Relaxed surfaces of HgZn15 (P-6m2)

Miller indices refer to the conventional cell with roughly a = 5.3 Å, c = 9.9 Å. A slab's termination, or an adsorbate's site, needn't be the most stable one. Unless it was free, the lattice is the bulk crystal's, which may come from another functional.

A (0001) slab (2 Hg and 30 Zn atoms), relaxed in r2SCAN+rVV10 with the first 16 atoms held:
32
Lattice="5.2532 0 0 -2.6266 4.5494 0 0 0 31.5226" pbc="T T F"
Zn 1.321 0.763 11.887
Zn 3.932 0.763 11.887
Zn 2.627 3.024 11.887
Zn 0 3.033 12.023
Hg 0 0 14.515
Zn 2.627 0 14.515
Zn -1.314 2.275 14.515
Zn 1.314 2.275 14.515
Zn 0 3.033 17.008
Zn 1.321 0.763 17.143
Zn 3.932 0.763 17.143
Zn 2.627 3.024 17.143
Zn 0 0 19.484
Zn -1.304 2.28 19.484
Zn 1.304 2.28 19.484
Zn 0 4.539 19.484
Zn 1.311 0.757 7.178
Zn 3.942 0.757 7.178
Zn 0 3.033 7.183
Zn 2.627 3.035 7.178
Zn 0 0 9.597
Zn -1.309 2.277 9.569
Zn 1.309 2.277 9.569
Zn 0 4.544 9.569
Zn 1.309 0.756 21.792
Zn 3.944 0.756 21.792
Zn 2.627 3.038 21.792
Zn 0 3.033 21.882
Zn 2.627 0.002 24.196
Zn 1.315 2.274 24.196
Zn 3.938 2.274 24.196
Hg 0 0 24.735

A (30-31) slab (7 Hg and 105 Zn atoms), relaxed in r2SCAN+rVV10 with the first 48 atoms held:
112
Lattice="5.2532 0 0 2.6266 30.1578 0 0 0 26.5173" pbc="T T F"
Hg 2.627 9.138 11.191
Zn 5.253 9.138 11.191
Zn 3.93 24.217 11.186
Zn 6.576 24.217 11.186
Zn 3.948 16.479 11.54
Zn 6.559 16.479 11.54
Zn 5.253 1.549 11.567
Zn 2.627 1.681 11.597
Zn 2.627 14.049 11.941
Zn 3.94 29.128 11.941
Zn 6.566 29.128 11.941
Zn 5.253 14.048 11.952
Zn 2.627 6.31 12.303
Zn 5.253 6.445 12.314
Zn 3.948 21.674 12.333
Zn 6.559 21.674 12.333
Zn 1.304 3.883 12.685
Zn 3.949 3.883 12.685
Hg 2.627 18.961 12.69
Zn 5.253 18.961 12.69
Zn 3.948 26.303 13.039
Zn 6.559 26.303 13.039
Zn 5.253 11.373 13.066
Zn 2.627 11.505 13.096
Zn 1.314 8.794 13.44
Zn 3.94 8.794 13.44
Zn 2.627 23.873 13.44
Zn 5.253 23.872 13.451
Zn 1.321 1.34 13.832
Zn 3.932 1.34 13.832
Zn 2.627 16.134 13.802
Zn 5.253 16.269 13.814
Zn 1.304 13.707 14.184
Zn 3.949 13.707 14.184
Hg 2.627 28.785 14.19
Zn 5.253 28.785 14.189
Zn 1.321 5.969 14.538
Zn 3.932 5.969 14.538
Zn 5.253 21.197 14.566
Zn 2.627 21.329 14.595
Zn 2.627 3.538 14.95
Zn 5.253 3.539 14.939
Zn 3.94 18.618 14.939
Zn 6.567 18.618 14.939
Zn 1.321 11.164 15.331
Zn 3.932 11.164 15.331
Zn 2.627 25.957 15.301
Zn 5.253 26.092 15.313
Zn 2.627 2.731 7.441
Zn 5.253 2.743 7.413
Zn 1.311 4.975 7.386
Zn 3.943 4.974 7.388
Zn 2.627 7.191 7.687
Zn 5.253 7.193 7.671
Zn 1.297 0.603 8.105
Zn 3.956 0.603 8.104
Zn 1.314 9.395 8.246
Zn 3.94 9.395 8.245
Zn 2.627 11.615 8.651
Zn 5.253 11.604 8.665
Zn 1.314 13.902 9.078
Zn 3.939 13.903 9.079
Zn 2.626 16.143 9.278
Zn 5.253 16.142 9.273
Hg 5.253 28.71 9.338
Zn 3.94 18.436 9.587
Zn 6.567 18.436 9.587
Zn 2.626 29.127 9.675
Zn 1.31 2.785 9.777
Zn 3.944 2.785 9.777
Zn 2.627 4.949 9.98
Zn 1.284 7.122 10.041
Zn 3.969 7.122 10.04
Zn 5.254 4.906 10.13
Zn 2.627 20.544 10.356
Zn 5.253 20.481 10.431
Zn 5.253 26.396 10.668
Zn 2.627 26.535 10.75
Zn 1.306 11.864 10.937
Zn 3.947 11.864 10.937
Zn 3.951 23.624 15.639
Zn 6.556 23.621 15.639
Zn 2.626 8.642 15.704
Hg 5.253 8.742 16.209
Zn 3.931 15.794 16.271
Zn 6.575 15.794 16.272
Zn 1.307 1.938 16.444
Zn 3.944 1.939 16.444
Zn 2.627 13.371 16.412
Zn 5.253 13.402 16.413
Zn 3.939 27.808 16.558
Zn 6.567 27.809 16.555
Zn 2.627 5.928 16.78
Zn 5.253 5.982 16.824
Zn 5.253 29.97 16.758
Zn 2.626 29.959 16.881
Zn 3.93 20.752 16.963
Zn 6.576 20.753 16.96
Zn 2.627 18.084 17.112
Hg 5.253 18.16 17.438
Zn 2.627 22.908 17.82
Zn 5.253 22.913 17.81
Zn 3.925 25.263 17.969
Zn 6.581 25.264 17.971
Zn 1.313 4.128 18.083
Zn 3.941 4.128 18.082
Zn 2.626 1.983 18.859
Zn 5.253 2.002 18.861
Zn 2.627 27.545 18.901
Hg 5.254 27.416 19.257
Zn 3.936 29.884 19.263
Zn 6.569 29.886 19.262

A (11-23) slab (5 Hg and 75 Zn atoms), relaxed in r2SCAN+rVV10 with the first 32 atoms held:
80
Lattice="9.0988 0 0 4.5494 12.6825 0 0 0 24.0125" pbc="T T F"
Zn 0.763 1.643 10.163
Zn 5.312 1.653 10.151
Zn 7.582 8.108 10.251
Zn 3.024 8.214 10.335
Zn 4.55 4.523 10.761
Hg 9.099 4.523 10.761
Zn 6.83 10.858 10.768
Zn 11.379 10.87 10.753
Zn 3.024 0.832 11.186
Zn 7.582 0.938 11.27
Zn 5.312 7.393 11.371
Zn 9.862 7.403 11.358
Zn 2.275 3.707 11.79
Zn 6.824 3.707 11.79
Zn 4.549 10.048 11.79
Zn 9.088 10.048 11.79
Zn 0.763 0.021 12.209
Zn 5.312 0.011 12.222
Zn 3.033 6.476 12.309
Zn 7.573 6.582 12.393
Hg 4.549 2.891 12.819
Zn 9.099 2.891 12.819
Zn 6.83 9.238 12.811
Zn 11.379 9.226 12.826
Zn 12.123 11.882 13.244
Zn 7.582 11.988 13.328
Zn 5.312 5.771 13.416
Zn 9.862 5.761 13.429
Zn 2.275 2.075 13.848
Zn 6.824 2.075 13.848
Zn 4.539 8.416 13.848
Zn 9.099 8.416 13.848
Hg 5.408 5.841 7.422
Zn 7.707 12.094 7.669
Zn 12.26 12.09 7.672
Zn 0.905 0.604 7.792
Zn 5.451 0.635 7.771
Zn 10.004 5.713 7.788
Zn 5.541 10.733 7.839
Zn 10.075 10.78 7.784
Zn 7.793 7.006 7.912
Zn 3.112 7.058 7.94
Zn 10.005 8.283 7.915
Zn 10.034 3.187 8.007
Zn 3.204 4.38 8.021
Zn 7.808 4.408 7.973
Zn 5.498 3.263 8.229
Zn 7.792 9.626 8.191
Zn 12.304 9.633 8.183
Zn 7.724 1.867 8.339
Zn 3.159 1.852 8.486
Zn 5.429 8.312 8.669
Zn 4.493 11.809 9.92
Zn 9.068 11.766 9.908
Zn 6.708 5.626 10.024
Zn 2.344 5.666 10.032
Zn 7.607 4.647 14.092
Zn 5.331 10.965 14.106
Zn 9.847 10.961 14.115
Zn 2.988 4.773 14.168
Zn 1.932 0.395 15.694
Zn 6.559 0.415 15.75
Zn 4.317 1.896 15.708
Zn 4.224 6.807 15.863
Zn 8.794 6.83 15.897
Zn 6.476 5.647 16.141
Zn 6.54 8.129 16.105
Zn 11.09 8.128 16.129
Zn 2.069 3.112 16.22
Zn 6.545 3.112 16.204
Zn 4.273 9.355 16.245
Zn 8.834 9.374 16.234
Zn 13.299 11.864 16.194
Zn 11.042 5.654 16.331
Zn 4.315 4.341 16.41
Zn 8.859 4.391 16.391
Zn 6.531 10.601 16.42
Zn 11.133 10.612 16.389
Hg 8.848 1.77 16.488
Hg 8.772 12.046 16.548

A (10-11) slab (3 Hg and 45 Zn atoms), relaxed in r2SCAN+rVV10 with the first 20 atoms held:
48
Lattice="5.2532 0 0 2.6266 10.9294 0 0 0 26.4908" pbc="T T F"
Zn 2.627 4.118 11.1
Zn 5.253 4.244 11.148
Zn 3.948 9.849 11.207
Zn 6.559 9.849 11.207
Zn 2.627 0.726 12.885
Zn 5.253 0.73 12.875
Zn 3.94 6.195 12.875
Zn 6.567 6.195 12.875
Zn 1.321 3.177 13.155
Zn 3.932 3.177 13.155
Zn 5.253 8.777 13.223
Zn 2.627 8.896 13.287
Zn 2.627 5.248 14.943
Hg 5.253 5.248 14.943
Zn 3.949 10.715 14.938
Zn 6.557 10.715 14.938
Zn 5.253 2.224 15.236
Zn 2.627 2.351 15.284
Zn 3.932 7.955 15.343
Zn 6.574 7.955 15.343
Zn 3.936 7.382 8.229
Zn 6.569 7.382 8.23
Zn 1.317 0.625 8.322
Zn 3.936 0.624 8.325
Zn 2.627 2.75 8.698
Zn 5.254 2.751 8.677
Zn 3.94 4.942 8.849
Zn 2.627 9.484 8.797
Zn 1.315 4.944 8.856
Zn 5.253 9.46 8.887
Zn 5.253 6.776 10.54
Hg 2.627 7.258 10.769
Zn 1.305 1.744 10.854
Zn 3.951 1.748 10.855
Zn 2.627 9.778 16.913
Zn 5.253 9.77 16.907
Zn 1.316 1.149 17.218
Zn 3.937 1.148 17.217
Zn 1.316 5.198 17.397
Zn 3.935 5.198 17.394
Zn 2.625 7.336 17.82
Zn 5.252 7.332 17.879
Zn 5.253 3.136 18.293
Hg 2.627 3.19 18.709
Zn 3.939 9.169 19.196
Zn 6.566 9.17 19.198
Zn 2.627 0.442 19.442
Zn 5.253 0.443 19.39

A (10-11) slab (5 Hg and 75 Zn atoms), relaxed in r2SCAN+rVV10 with the first 20 atoms held:
80
Lattice="5.2532 0 0 2.6266 10.9294 0 0 0 34.7639" pbc="T T F"
Zn 5.253 2.224 15.236
Zn 2.627 2.351 15.284
Zn 3.932 7.955 15.343
Zn 6.574 7.955 15.343
Zn 1.313 4.301 17.011
Zn 3.94 4.301 17.011
Zn 2.627 9.762 17.021
Zn 5.253 9.766 17.011
Zn 1.305 1.283 17.292
Zn 3.948 1.283 17.292
Zn 2.627 6.883 17.359
Zn 5.253 7.003 17.424
Hg 2.627 3.355 19.079
Zn 5.253 3.355 19.079
Zn 3.93 8.822 19.074
Zn 6.576 8.822 19.074
Zn 2.627 0.33 19.373
Zn 5.253 0.457 19.421
Zn 3.948 6.061 19.48
Zn 6.559 6.061 19.48
Zn 3.953 7.615 8.166
Zn 6.553 7.614 8.165
Zn 1.316 0.93 8.344
Zn 3.933 0.929 8.344
Zn 2.626 9.745 8.602
Zn 5.252 9.739 8.661
Zn 5.25 3.014 8.848
Zn 2.624 3.029 8.872
Zn 1.308 5.205 8.974
Zn 3.935 5.205 8.976
Zn 5.252 7.012 10.569
Hg 2.625 7.439 10.658
Zn 1.309 1.943 10.963
Zn 3.942 1.943 10.962
Zn 3.956 9.99 11.027
Zn 6.548 9.993 11.025
Zn 2.625 4.338 11.311
Zn 5.251 4.348 11.294
Zn 2.626 0.655 12.832
Zn 5.253 0.662 12.824
Zn 3.927 6.278 12.784
Zn 6.577 6.28 12.785
Zn 5.252 8.733 13.106
Zn 2.625 8.839 13.215
Zn 1.32 3.268 13.306
Zn 3.931 3.266 13.304
Hg 5.253 5.356 14.938
Zn 3.948 10.687 14.899
Zn 6.556 10.686 14.899
Zn 2.626 5.402 14.982
Zn 2.627 7.921 21.043
Zn 5.254 7.942 21.055
Zn 1.303 2.571 21.323
Zn 3.954 2.573 21.325
Zn 5.254 4.983 21.531
Zn 3.957 10.567 21.499
Zn 6.548 10.577 21.504
Zn 2.627 5.065 21.576
Zn 3.947 6.921 22.984
Zn 6.562 6.923 22.984
Zn 2.626 9.334 23.387
Zn 5.253 9.402 23.415
Hg 5.258 1.295 23.475
Zn 2.631 1.725 23.497
Zn 1.311 4.153 23.762
Zn 3.943 4.155 23.762
Zn 2.628 6.08 25.072
Zn 5.254 6.068 25.075
Zn 3.948 8.335 25.362
Zn 6.56 8.335 25.362
Zn 1.311 1.535 25.902
Zn 3.947 1.535 25.902
Zn 2.629 3.681 26.225
Zn 5.255 3.685 26.273
Zn 2.629 10.306 26.537
Hg 5.255 10.362 26.963
Zn 3.94 5.582 27.431
Zn 6.569 5.583 27.431
Zn 2.628 7.766 27.596
Zn 5.254 7.745 27.682

A (10-10) slab (3 Hg and 45 Zn atoms), relaxed in r2SCAN+rVV10 with the first 16 atoms held:
48
Lattice="5.2532 0 0 0 9.9376 0 0 0 26.2827" pbc="T T F"
Zn 0 2.493 11.619
Zn 2.627 2.628 11.629
Zn 2.627 7.31 11.629
Zn 0 7.445 11.619
Zn 1.314 0 12.378
Zn 3.94 0 12.378
Zn 1.304 4.969 12.372
Zn 3.949 4.969 12.372
Zn 1.321 2.628 13.89
Zn 3.932 2.628 13.89
Zn 1.321 7.31 13.89
Zn 3.932 7.31 13.89
Hg 0 0 14.652
Zn 2.627 0 14.652
Zn 0 4.969 14.652
Zn 2.627 4.969 14.663
Zn 1.307 0 7.125
Zn 3.946 0 7.125
Zn 0 2.346 7.203
Zn 2.627 2.375 7.18
Zn 0 7.592 7.203
Zn 2.627 7.563 7.18
Zn 1.312 4.969 7.569
Zn 3.941 4.969 7.569
Zn 1.306 2.649 9.419
Zn 3.947 2.649 9.419
Zn 1.306 7.289 9.419
Zn 3.947 7.289 9.419
Hg 2.627 0 9.765
Zn 0 0 9.96
Zn 0 4.969 10.037
Zn 2.627 4.969 10.023
Zn 2.627 2.448 16.305
Zn 0 2.575 16.312
Zn 0 7.363 16.312
Zn 2.627 7.49 16.305
Zn 1.322 4.969 16.831
Zn 3.931 4.969 16.831
Zn 1.339 0 16.959
Zn 3.915 0 16.959
Zn 1.307 2.588 18.727
Zn 3.947 2.588 18.727
Zn 1.307 7.349 18.727
Zn 3.947 7.349 18.727
Zn 0 4.969 19.086
Zn 2.627 4.969 19.09
Zn 0 0 19.183
Hg 2.627 0 19.512

A (30-31) slab (7 Hg and 105 Zn atoms), relaxed in r2SCAN+rVV10 with the first 48 atoms held:
112
Lattice="5.2532 0 0 2.6266 30.1578 0 0 0 25.7412" pbc="T T F"
Zn 5.253 11.373 10.802
Zn 2.627 11.505 10.831
Zn 3.948 26.303 10.775
Zn 6.559 26.303 10.775
Zn 1.314 8.794 11.176
Zn 3.94 8.794 11.176
Zn 2.627 23.873 11.175
Zn 5.253 23.872 11.186
Zn 2.627 16.134 11.538
Zn 5.253 16.269 11.549
Zn 1.321 1.34 11.567
Zn 3.932 1.34 11.567
Zn 1.304 13.707 11.92
Zn 3.949 13.707 11.92
Hg 2.627 28.785 11.925
Zn 5.253 28.785 11.925
Zn 1.321 5.969 12.274
Zn 3.932 5.969 12.274
Zn 5.253 21.197 12.301
Zn 2.627 21.329 12.331
Zn 2.627 3.538 12.685
Zn 5.253 3.539 12.675
Zn 3.94 18.618 12.675
Zn 6.567 18.618 12.675
Zn 2.627 25.957 13.037
Zn 5.253 26.092 13.048
Zn 1.321 11.164 13.066
Zn 3.932 11.164 13.066
Zn 2.627 8.451 13.424
Hg 5.253 8.451 13.424
Zn 3.949 23.531 13.419
Zn 6.557 23.531 13.419
Zn 2.627 0.863 13.8
Zn 5.253 0.995 13.83
Zn 3.932 15.793 13.773
Zn 6.574 15.793 13.773
Zn 2.627 13.362 14.185
Zn 5.253 13.363 14.174
Zn 3.94 28.442 14.174
Zn 6.567 28.442 14.174
Zn 5.253 5.623 14.536
Zn 2.627 5.759 14.547
Zn 3.932 20.988 14.566
Zn 6.574 20.988 14.566
Zn 1.323 3.197 14.918
Zn 3.93 3.197 14.918
Zn 2.627 18.275 14.923
Hg 5.253 18.275 14.923
Hg 2.625 0.046 6.506
Zn 5.253 0.189 6.942
Zn 1.305 7.072 7.958
Zn 3.95 7.072 7.958
Hg 2.627 9.526 8.042
Zn 1.316 2.437 8.081
Zn 3.937 2.439 8.083
Zn 2.627 4.717 8.099
Zn 5.253 4.716 8.099
Zn 2.627 26.245 8.476
Zn 5.255 26.249 8.464
Zn 1.304 11.921 8.601
Zn 3.949 11.923 8.601
Zn 5.253 9.419 8.681
Zn 3.942 28.495 8.833
Zn 6.567 28.5 8.803
Zn 3.941 24.015 8.876
Zn 6.567 24.013 8.876
Zn 3.947 16.56 9.338
Zn 6.56 16.56 9.338
Zn 2.626 14.135 9.422
Zn 5.253 14.141 9.377
Zn 2.627 0.538 9.493
Zn 5.253 0.558 9.515
Hg 2.626 19.057 9.598
Zn 3.948 21.525 10.014
Zn 6.559 21.526 10.015
Zn 2.627 6.628 10.199
Zn 5.253 6.622 10.185
Zn 5.253 18.951 10.253
Zn 1.312 4.062 10.395
Zn 3.941 4.06 10.396
Zn 2.626 10.495 15.327
Zn 5.253 10.593 15.405
Zn 3.913 25.145 15.461
Zn 6.594 25.144 15.465
Zn 2.627 22.907 15.663
Zn 5.253 22.924 15.65
Zn 1.325 8.278 15.92
Zn 3.929 8.279 15.921
Zn 1.308 14.495 16.132
Zn 3.945 14.495 16.132
Zn 2.627 27.325 16.113
Hg 5.253 27.359 16.182
Zn 1.315 1.186 16.501
Zn 3.941 1.187 16.504
Zn 1.31 5.761 16.833
Zn 3.943 5.761 16.832
Zn 2.627 16.459 17.122
Zn 5.253 3.549 17.179
Zn 2.626 3.559 17.185
Zn 5.253 16.428 17.208
Zn 3.93 18.674 17.371
Zn 6.578 18.675 17.369
Zn 2.627 20.892 17.454
Zn 5.254 20.888 17.5
Zn 2.629 29.599 17.813
Zn 5.255 29.643 17.877
Zn 3.944 23.12 17.985
Zn 6.564 23.12 17.984
Zn 2.628 25.315 18.348
Zn 5.254 25.301 18.467
Zn 3.926 27.553 18.639
Zn 6.583 27.553 18.639

A (10-11) slab (3 Hg and 45 Zn atoms), relaxed in r2SCAN+rVV10 with the first 24 atoms held:
48
Lattice="5.2532 0 0 2.6266 10.9294 0 0 0 26.8304" pbc="T T F"
Zn 2.627 2.624 11.206
Zn 5.253 2.62 11.216
Zn 3.94 8.089 11.207
Zn 6.566 8.089 11.207
Zn 1.305 5.07 11.487
Zn 3.948 5.07 11.487
Zn 2.627 10.671 11.555
Zn 5.253 10.79 11.619
Zn 1.304 1.68 13.27
Zn 3.949 1.68 13.27
Hg 2.627 7.142 13.275
Zn 5.253 7.142 13.274
Zn 2.627 4.118 13.568
Zn 5.253 4.244 13.616
Zn 3.948 9.849 13.675
Zn 6.559 9.849 13.675
Zn 5.253 0.73 15.343
Zn 3.94 6.195 15.343
Zn 6.567 6.195 15.343
Zn 2.627 0.726 15.353
Zn 1.321 3.177 15.624
Zn 3.932 3.177 15.624
Zn 5.253 8.777 15.691
Zn 2.627 8.896 15.756
Zn 3.916 10.788 7.272
Zn 6.591 10.79 7.273
Zn 5.253 2.096 7.739
Zn 2.628 2.063 7.764
Hg 5.253 8.767 8.539
Zn 1.319 4.052 8.823
Zn 3.935 4.062 8.81
Zn 2.626 9.326 9.153
Zn 5.254 6.239 9.505
Zn 2.627 6.298 9.538
Zn 1.315 0.901 9.728
Zn 3.939 0.9 9.729
Zn 3.95 10.594 17.208
Zn 6.556 10.595 17.209
Zn 2.629 5.087 17.311
Zn 2.625 2.257 17.808
Zn 5.253 2.274 17.841
Hg 5.257 5.087 17.923
Zn 3.924 7.592 17.868
Zn 6.58 7.595 17.868
Zn 5.252 9.445 19.205
Zn 2.626 9.456 19.206
Zn 1.318 0.806 19.587
Zn 3.932 0.805 19.587

A (20-23) slab (6 Hg and 90 Zn atoms), relaxed in r2SCAN+rVV10 with the first 36 atoms held:
96
Lattice="5.2532 0 0 2.6266 24.1101 0 0 0 25.3796" pbc="T T F"
Zn 2.627 2.587 10.82
Zn 3.932 14.65 10.809
Zn 6.574 14.65 10.809
Zn 5.253 2.704 10.889
Zn 5.253 5.617 11.05
Hg 2.627 5.617 11.05
Zn 3.94 17.672 11.05
Zn 6.567 17.672 11.05
Zn 5.253 20.156 11.836
Zn 1.305 8.215 11.909
Zn 3.948 8.215 11.909
Zn 2.627 20.262 11.92
Zn 1.323 11.003 11.983
Zn 3.93 11.003 11.983
Zn 5.253 23.049 11.997
Zn 2.627 23.055 11.988
Zn 1.321 1.307 12.684
Zn 3.932 1.307 12.684
Zn 5.253 13.354 12.695
Zn 2.627 13.471 12.764
Zn 1.314 4.329 12.925
Zn 3.94 4.329 12.925
Zn 2.627 16.384 12.925
Hg 5.253 16.384 12.925
Zn 5.253 6.813 13.711
Zn 2.627 6.919 13.795
Zn 3.932 18.982 13.784
Zn 6.574 18.982 13.784
Zn 2.627 9.713 13.863
Zn 5.253 9.707 13.872
Zn 3.949 21.771 13.858
Zn 6.557 21.771 13.858
Zn 5.253 0.012 14.571
Zn 2.627 0.128 14.64
Zn 3.948 12.074 14.559
Zn 6.559 12.074 14.559
Hg 5.253 9.026 6.871
Zn 2.626 9.049 7.273
Zn 3.961 20.691 7.553
Zn 6.54 20.691 7.554
Zn 2.63 1.275 7.987
Zn 5.256 1.254 7.981
Zn 1.323 11.201 8.139
Zn 3.928 11.202 8.137
Zn 3.952 13.87 8.146
Zn 6.558 13.871 8.145
Zn 5.249 22.838 8.121
Zn 2.626 5.514 8.181
Zn 2.622 22.798 8.167
Zn 5.254 5.511 8.265
Hg 2.625 18.547 8.483
Zn 1.309 3.367 8.556
Zn 3.947 3.368 8.553
Zn 2.628 15.969 8.923
Zn 5.255 16.122 9.029
Zn 1.304 7.511 9.112
Zn 3.948 7.51 9.114
Zn 5.251 19.109 9.25
Zn 2.625 9.605 10.045
Zn 1.313 0.219 10.062
Zn 3.942 0.22 10.065
Zn 5.252 9.627 10.05
Zn 2.627 12.397 10.135
Zn 5.253 12.399 10.1
Zn 3.932 21.547 10.147
Zn 6.57 21.545 10.146
Zn 3.913 14.735 14.566
Zn 6.596 14.735 14.565
Zn 2.627 2.904 14.73
Hg 5.254 2.912 15.084
Zn 1.331 5.435 15.493
Zn 3.921 5.437 15.493
Zn 1.305 8.273 15.623
Zn 3.948 8.275 15.624
Zn 2.628 18.032 15.918
Zn 5.257 18.058 15.967
Zn 3.94 20.185 16.405
Zn 6.571 20.184 16.414
Zn 2.628 22.331 16.415
Zn 5.256 22.331 16.373
Zn 5.252 10.799 16.545
Zn 2.624 10.879 16.634
Zn 5.258 13.651 16.593
Zn 3.954 15.997 16.817
Zn 6.561 15.997 16.814
Zn 1.31 0.418 17.002
Zn 3.945 0.417 17.006
Hg 2.632 13.576 17.35
Zn 2.626 6.901 17.673
Zn 5.252 6.89 17.655
Zn 2.627 2.479 17.767
Zn 5.253 2.463 17.833
Zn 1.313 4.67 18.046
Zn 3.94 4.67 18.046
Zn 1.309 9.15 18.113
Zn 3.94 9.151 18.116
